Relaxed surfaces of Ca3Pd2 (I4/mmm)

Miller indices refer to the conventional cell with roughly a = 3.5 Å, c = 20.1 Å. A slab's termination, or an adsorbate's site, needn't be the most stable one. Unless it was free, the lattice is the bulk crystal's, which may come from another functional.

A (001) slab (6 Ca and 4 Pd atoms), relaxed in r2SCAN+rVV10:
10
Lattice="3.5311 0 0 0 3.5311 0 0 0 31.9567" pbc="T T F"
Ca 0 0 7.542
Pd 1.766 1.766 9.123
Ca 0 0 10.923
Pd 1.766 1.766 12.642
Ca 0 0 14.327
Ca 1.766 1.766 17.63
Pd 0 0 19.315
Ca 1.766 1.766 21.033
Pd 0 0 22.834
Ca 1.766 1.766 24.414
